Relaxed structures: Fd-3m Si(110) on P4/nmm BiOF(001)

2 cells of Si(110) on 3 of BiOF(001), with [1-10] along [100]; the film is strained by +3.0% and −2.9% in the plane and −0.4% along its normal. The learned potential PET-MAD placed the film on the substrate, for up to three pairs of terminations. DFT then relaxed up to 6 Å on each side of the interface, with the rest of the substrate held and the rest of the film rigid, and the same atoms of each slab alone.

The interface (Bi18F18H4O18Si48), relaxed in r2SCAN+rVV10:
106
Lattice="3.7289 0 0 0 11.1867 0 0 0 56" pbc="T T F"
F 2.001 0.173 7.44
F 2.001 3.902 7.44
F 2.001 7.631 7.44
Bi 3.627 1.746 8.264
Bi 3.627 5.475 8.264
Bi 3.627 9.204 8.264
O 1.844 1.847 9.573
O 3.713 3.707 9.572
O 1.844 5.576 9.573
O 3.713 7.436 9.572
O 1.844 9.305 9.573
O 3.713 11.164 9.572
Bi 1.819 3.669 10.86
Bi 1.819 7.398 10.86
Bi 1.819 11.127 10.86
F 0.049 1.937 11.734
F 0.049 5.666 11.734
F 0.049 9.395 11.734
F 1.864 0 13.614
F 1.864 3.729 13.614
F 1.864 7.458 13.614
Bi 0 1.864 14.464
Bi 0 5.593 14.464
Bi 0 9.322 14.464
O 0 0 15.761
O 1.864 1.864 15.761
O 0 3.729 15.761
O 1.864 5.593 15.761
O 0 7.458 15.761
O 1.864 9.322 15.761
Bi 1.864 0 17.058
Bi 1.864 3.729 17.058
Bi 1.864 7.458 17.058
F 0 1.864 17.908
F 0 5.593 17.908
F 0 9.322 17.908
F 1.868 0.271 19.659
F 1.879 3.959 19.889
F 1.876 7.118 19.873
Bi 0.004 1.755 20.567
Bi 0.003 9.17 20.677
Bi 3.72 5.539 20.755
O 3.728 11.081 21.719
O 1.868 9.199 21.819
O 1.869 1.837 21.867
O 0.002 3.694 22.034
O 1.87 5.564 22.24
O 3.727 7.386 22.2
Bi 1.865 0.079 23.216
Bi 1.867 3.571 23.255
Bi 1.863 7.433 23.418
F 0.001 1.457 23.714
F 3.728 9.355 24.873
F 0.002 3.571 25.169
Si 1.867 0.392 26.211
Si 1.868 5.896 26.194
Si 0.002 10.2 26.408
Si 0.003 4.559 26.534
Si 1.869 7.245 28.142
Si 1.869 1.641 28.203
Si 0.004 8.647 28.161
Si 0.005 3.039 28.29
Si 1.87 0.256 30.109
Si 0.005 4.465 30.148
Si 1.869 5.878 30.088
Si 0.006 10.024 30.098
Si 1.87 1.643 32.029
Si 0.007 3.058 32.029
Si 1.87 7.236 32.029
Si 0.007 8.651 32.029
Si 1.872 0.261 33.941
Si 0.005 4.439 33.941
Si 1.872 5.855 33.941
Si 0.005 10.033 33.941
Si 1.87 1.643 35.852
Si 0.007 3.058 35.853
Si 1.87 7.236 35.852
Si 0.007 8.651 35.853
Si 1.872 0.261 37.765
Si 0.005 4.439 37.764
Si 1.872 5.855 37.765
Si 0.005 10.033 37.764
Si 1.87 1.643 39.676
Si 0.007 3.058 39.677
Si 1.87 7.236 39.676
Si 0.007 8.651 39.677
Si 1.872 0.261 41.589
Si 0.005 4.439 41.588
Si 1.872 5.855 41.589
Si 0.005 10.033 41.588
Si 1.873 1.647 43.491
Si 0.009 3.058 43.492
Si 1.873 7.24 43.491
Si 0.009 8.652 43.492
Si 1.877 0.262 45.395
Si 0.012 4.448 45.394
Si 1.877 5.856 45.395
Si 0.012 10.042 45.394
Si 1.879 1.667 47.272
Si 0.015 3.049 47.273
Si 1.879 7.26 47.272
Si 0.015 8.642 47.273
H 1.883 0.832 48.513
H 0.015 3.881 48.515
H 1.883 6.426 48.513
H 0.015 9.475 48.515

The strained slab of Fd-3m Si(110) alone (H4Si48), relaxed in r2SCAN+rVV10:
52
Lattice="3.7289 0 0 0 11.1867 0 0 0 35.84" pbc="T T F"
Si 1.857 0.374 6.721
Si 1.857 5.967 6.721
Si 3.721 4.808 7.428
Si 3.721 10.401 7.428
Si 1.857 1.586 8.768
Si 3.721 2.977 8.822
Si 1.857 7.179 8.768
Si 3.721 8.571 8.822
Si 1.857 0.247 10.712
Si 3.721 4.42 10.727
Si 1.857 5.84 10.712
Si 3.721 10.014 10.727
Si 1.856 1.614 12.64
Si 3.722 3.029 12.64
Si 1.856 7.207 12.64
Si 3.722 8.622 12.64
Si 1.858 0.232 14.552
Si 3.72 4.41 14.552
Si 1.858 5.826 14.552
Si 3.72 10.004 14.552
Si 1.856 1.614 16.464
Si 3.722 3.029 16.464
Si 1.856 7.207 16.464
Si 3.722 8.622 16.464
Si 1.858 0.232 18.376
Si 3.72 4.41 18.376
Si 1.858 5.826 18.376
Si 3.72 10.004 18.376
Si 1.856 1.614 20.288
Si 3.722 3.029 20.288
Si 1.856 7.207 20.288
Si 3.722 8.622 20.288
Si 1.858 0.232 22.2
Si 3.72 4.41 22.2
Si 1.858 5.826 22.2
Si 3.72 10.004 22.2
Si 1.86 1.618 24.102
Si 3.725 3.029 24.103
Si 1.86 7.211 24.102
Si 3.725 8.623 24.103
Si 1.864 0.233 26.006
Si 3.727 4.419 26.005
Si 1.864 5.827 26.006
Si 3.727 10.013 26.005
Si 1.865 1.638 27.884
Si 0.002 3.02 27.884
Si 1.865 7.231 27.884
Si 0.002 8.613 27.884
H 1.869 0.803 29.124
H 0.001 3.852 29.126
H 1.869 6.397 29.124
H 0.001 9.446 29.126
